Relaxed structures: I41/amd Sn(110) on Pnma Ir2Si(100)

5 cells of Sn(110) on 2 of Ir2Si(100), with [1-10] along [010]; the film is strained by −3.6% and −4.0% in the plane and +3.5% along its normal. The learned potential PET-MAD placed the film on the substrate, for up to three pairs of terminations. DFT then relaxed up to 6 Å on each side of the interface, with the rest of the substrate held and the rest of the film rigid, and the same atoms of each slab alone.

The interface (Ir40Si20Sn30), relaxed in r2SCAN+rVV10:
90
Lattice="-7.9528 0 0 -3.9764 -7.6457 0 0 0 38.4" pbc="T T F"
Ir -6.954 -2.236 6.598
Ir -2.977 -2.236 6.598
Si -4.969 -0.9 6.898
Si -0.993 -0.9 6.898
Ir -10.939 -7.225 7.362
Ir -6.963 -7.225 7.362
Si -6.954 -4.753 7.351
Si -2.978 -4.753 7.351
Ir -8.941 -3.484 7.998
Ir -4.965 -3.484 7.998
Ir -8.944 -5.996 8.843
Ir -4.967 -5.996 8.843
Ir -6.955 -1.71 9.069
Ir -2.978 -1.71 9.069
Si -10.934 -7.007 9.82
Si -6.957 -7.007 9.82
Ir -6.958 -4.351 9.857
Ir -2.982 -4.351 9.857
Si -8.947 -2.956 10.329
Si -4.97 -2.956 10.329
Ir -4.97 -0.547 10.669
Ir -0.993 -0.547 10.669
Ir -8.945 -5.37 11.432
Ir -4.969 -5.37 11.432
Ir -6.957 -2.251 11.676
Ir -2.981 -2.251 11.676
Ir -10.935 -7.081 12.354
Ir -6.959 -7.081 12.354
Si -6.959 -4.595 12.591
Si -2.982 -4.595 12.591
Si -4.97 -0.772 13.057
Si -0.994 -0.772 13.057
Ir -8.947 -3.259 13.294
Ir -4.971 -3.259 13.294
Ir -8.952 -6.084 14.024
Ir -4.974 -6.083 14.023
Ir -6.956 -1.543 14.271
Ir -2.978 -1.544 14.272
Ir -6.959 -4.38 15.004
Ir -2.981 -4.377 15.005
Si -10.94 -6.859 15.178
Si -6.963 -6.861 15.171
Si -8.961 -3.036 15.711
Si -4.985 -3.038 15.711
Ir -4.969 -0.541 15.853
Ir -0.992 -0.538 15.858
Ir -8.943 -5.309 16.706
Ir -4.965 -5.312 16.693
Ir -6.979 -2.256 16.935
Ir -3.006 -2.254 16.94
Ir -10.928 -7.128 17.52
Ir -6.963 -7.124 17.513
Si -6.959 -4.649 17.996
Si -2.989 -4.641 17.991
Si -4.968 -0.825 18.218
Si -0.996 -0.815 18.223
Ir -4.994 -3.256 18.685
Ir -8.955 -3.25 18.678
Ir -8.942 -6.261 19.294
Ir -4.974 -6.239 19.267
Sn -6.97 -2.273 20.196
Sn -3.003 -2.317 20.192
Sn -6.939 -7.155 20.74
Sn -10.952 -7.115 20.738
Sn -8.942 -4.471 21.209
Sn -5.024 -4.506 21.244
Sn -2.99 -3.599 23.21
Sn -7.041 -3.362 23.234
Sn -2.768 -0.444 23.503
Sn -7.226 -0.018 23.576
Sn -8.916 -4.857 25.248
Sn -5.082 -6.208 25.311
Sn -4.966 -0.226 25.345
Sn -0.969 -1.837 25.44
Sn -5.005 -3.267 25.462
Sn -6.99 -7.067 27.491
Sn -3.014 -5.537 27.491
Sn -6.99 -4.008 27.491
Sn -3.014 -2.479 27.491
Sn -6.99 -0.95 27.491
Sn -8.977 -6.315 29.678
Sn -5 -4.786 29.678
Sn -8.977 -3.257 29.678
Sn -5 -1.728 29.678
Sn -1.024 -0.199 29.678
Sn -10.966 -7.074 31.759
Sn -6.99 -5.545 31.759
Sn -3.014 -4.016 31.759
Sn -6.99 -2.487 31.759
Sn -3.014 -0.958 31.759

The strained slab of I41/amd Sn(110) alone (Sn30), relaxed in r2SCAN+rVV10:
30
Lattice="-7.9528 0 0 -3.9764 -7.6457 0 0 0 24" pbc="T T F"
Sn -8.686 -6.833 6.731
Sn -4.703 -5.305 6.732
Sn -8.686 -3.775 6.729
Sn -4.705 -2.246 6.731
Sn -0.73 -0.717 6.731
Sn -10.842 -6.998 8.737
Sn -6.867 -5.468 8.732
Sn -2.888 -3.939 8.737
Sn -6.867 -2.411 8.733
Sn -2.889 -0.88 8.735
Sn -4.919 -6.744 10.976
Sn -8.895 -5.216 10.976
Sn -4.919 -3.686 10.976
Sn -8.896 -2.157 10.975
Sn -4.919 -0.628 10.976
Sn -7.014 -7.102 13.041
Sn -3.038 -5.573 13.041
Sn -7.014 -4.044 13.041
Sn -3.038 -2.514 13.041
Sn -7.014 -0.985 13.041
Sn -9.001 -6.35 15.228
Sn -5.025 -4.821 15.228
Sn -9.001 -3.292 15.228
Sn -5.025 -1.763 15.228
Sn -1.048 -0.234 15.228
Sn -10.991 -7.109 17.309
Sn -7.014 -5.58 17.309
Sn -3.038 -4.051 17.309
Sn -7.014 -2.522 17.309
Sn -3.038 -0.993 17.309

The interface (Ir40Si20Sn30), relaxed in r2SCAN+rVV10:
90
Lattice="-7.9528 0 0 -3.9764 -7.6457 0 0 0 38.4" pbc="T T F"
Ir -10.933 -7.077 6.88
Ir -6.957 -7.077 6.88
Si -6.956 -4.673 6.935
Si -2.98 -4.673 6.935
Si -4.97 -0.857 7.242
Si -0.994 -0.857 7.242
Ir -8.944 -3.399 7.567
Ir -4.967 -3.399 7.567
Ir -8.944 -5.979 8.346
Ir -4.967 -5.979 8.346
Ir -6.956 -1.682 8.461
Ir -2.98 -1.682 8.461
Si -10.935 -6.98 9.344
Si -6.958 -6.98 9.344
Ir -6.958 -4.342 9.369
Ir -2.981 -4.342 9.369
Si -8.947 -3.001 9.927
Si -4.971 -3.001 9.927
Ir -4.97 -0.541 10.13
Ir -0.994 -0.541 10.13
Ir -8.945 -5.368 10.942
Ir -4.969 -5.368 10.942
Ir -6.958 -2.236 11.152
Ir -2.982 -2.236 11.152
Ir -10.935 -7.081 11.853
Ir -6.959 -7.081 11.853
Si -6.959 -4.595 12.091
Si -2.982 -4.595 12.091
Si -4.97 -0.772 12.556
Si -0.994 -0.772 12.556
Ir -8.947 -3.259 12.793
Ir -4.971 -3.259 12.793
Ir -8.947 -6.112 13.515
Ir -4.971 -6.112 13.515
Ir -6.947 -1.515 13.767
Ir -2.988 -1.504 13.769
Ir -6.945 -4.41 14.473
Ir -2.979 -4.388 14.475
Si -6.967 -6.84 14.77
Si -10.924 -6.796 14.857
Si -8.973 -3.1 15.227
Si -4.958 -3.109 15.248
Ir -0.963 -0.555 15.421
Ir -5.002 -0.564 15.467
Ir -8.949 -5.391 16.112
Ir -4.932 -5.412 16.131
Ir -3.002 -2.215 16.347
Ir -6.978 -2.33 16.352
Ir -6.96 -7.126 17.108
Ir -10.894 -7.179 17.238
Si -6.917 -4.726 17.692
Si -0.985 -0.789 17.823
Ir -4.905 -3.354 17.928
Ir -9.083 -3.329 17.883
Si -3 -4.893 17.961
Si -4.982 -0.764 17.959
Ir -8.79 -5.914 18.746
Ir -4.961 -6.101 18.776
Ir -7.014 -1.892 19.003
Ir -2.986 -1.554 19.049
Sn -8.349 -3.877 20.44
Sn -4.952 -2.555 20.568
Sn -0.734 -0.601 20.594
Sn -7.97 -7.237 20.814
Sn -4.071 -5.33 21.102
Sn -10.228 -7.408 22.86
Sn -6.359 -5.784 22.881
Sn -10.032 -4.175 22.939
Sn -2.106 -1.207 23.186
Sn -6.175 -2.763 23.253
Sn -4.345 -6.938 25.056
Sn -8.326 -5.455 25.067
Sn -4.358 -0.825 25.117
Sn -4.247 -3.924 25.166
Sn -8.286 -2.382 25.285
Sn -6.335 -7.623 27.238
Sn -10.311 -6.094 27.238
Sn -6.335 -4.565 27.238
Sn -2.358 -3.036 27.238
Sn -6.335 -1.507 27.238
Sn -8.322 -6.872 29.425
Sn -4.345 -5.343 29.425
Sn -8.322 -3.813 29.425
Sn -4.345 -2.284 29.425
Sn -8.322 -0.755 29.425
Sn -10.311 -7.631 31.505
Sn -6.335 -6.102 31.505
Sn -10.311 -4.573 31.505
Sn -6.335 -3.043 31.505
Sn -2.358 -1.514 31.505

The interface (Ir40Si20Sn30), relaxed in r2SCAN+rVV10:
90
Lattice="-7.9528 0 0 -3.9764 -7.6457 0 0 0 38.4" pbc="T T F"
Ir -8.94 -5.593 6.602
Ir -4.964 -5.593 6.602
Si -6.955 -4.468 7.379
Si -2.979 -4.468 7.379
Ir -10.931 -7.148 7.539
Ir -6.955 -7.148 7.539
Si -4.968 -0.911 7.697
Si -0.992 -0.911 7.697
Ir -8.944 -3.281 8.125
Ir -4.968 -3.281 8.125
Ir -8.944 -6.115 9.078
Ir -4.967 -6.115 9.078
Ir -6.956 -1.655 9.169
Ir -2.979 -1.655 9.169
Ir -6.958 -4.343 9.904
Ir -2.982 -4.343 9.904
Si -10.934 -7.007 10.077
Si -6.958 -7.007 10.077
Si -8.947 -3.016 10.523
Si -4.971 -3.016 10.523
Ir -4.971 -0.588 10.861
Ir -0.994 -0.588 10.861
Ir -8.946 -5.348 11.591
Ir -4.969 -5.348 11.591
Ir -6.958 -2.292 11.817
Ir -2.982 -2.292 11.817
Ir -10.935 -7.081 12.531
Ir -6.959 -7.081 12.531
Si -6.959 -4.595 12.768
Si -2.982 -4.595 12.768
Si -4.97 -0.772 13.233
Si -0.994 -0.772 13.233
Ir -8.947 -3.259 13.47
Ir -4.971 -3.259 13.47
Ir -8.955 -6.133 14.194
Ir -4.974 -6.132 14.18
Ir -6.957 -1.533 14.438
Ir -2.981 -1.529 14.438
Ir -6.96 -4.396 15.147
Ir -2.981 -4.387 15.16
Si -10.944 -6.825 15.518
Si -6.958 -6.822 15.526
Si -8.956 -3.08 15.879
Si -4.984 -3.062 15.875
Ir -4.971 -0.564 16.087
Ir -0.991 -0.57 16.077
Ir -8.943 -5.379 16.806
Ir -4.975 -5.373 16.77
Ir -6.984 -2.292 17.062
Ir -2.993 -2.278 17.072
Ir -6.912 -7.064 17.917
Ir -10.991 -7.037 17.908
Si -7.016 -4.631 18.105
Si -2.935 -4.607 18.072
Si -4.965 -0.749 18.449
Si -1.009 -0.974 18.455
Ir -8.95 -3.383 18.74
Ir -4.987 -3.423 18.66
Sn -4.965 -5.999 19.673
Ir -3.067 -1.583 19.728
Ir -6.885 -1.544 19.671
Sn -8.867 -7.535 21.079
Sn -9.096 -4.493 21.07
Sn -5.055 -3.006 21.236
Sn -0.969 -0.929 21.345
Sn -3.321 -4.922 23.07
Sn -7.258 -3.414 23.182
Sn -6.72 -6.403 23.294
Sn -3.029 -1.856 23.329
Sn -6.806 -0.272 23.424
Sn -9.033 -5.935 25.297
Sn -5.147 -4.396 25.407
Sn -5.072 -7.537 25.534
Sn -9.059 -2.928 25.545
Sn -5.068 -1.395 25.59
Sn -11.082 -6.638 27.556
Sn -7.106 -5.109 27.556
Sn -3.13 -3.58 27.556
Sn -7.106 -2.051 27.556
Sn -3.13 -0.521 27.556
Sn -9.093 -7.416 29.743
Sn -5.116 -5.886 29.743
Sn -9.093 -4.357 29.743
Sn -5.116 -2.828 29.743
Sn -1.14 -1.299 29.743
Sn -7.106 -6.646 31.823
Sn -3.13 -5.117 31.823
Sn -7.106 -3.587 31.823
Sn -3.13 -2.058 31.823
Sn -7.106 -0.529 31.823
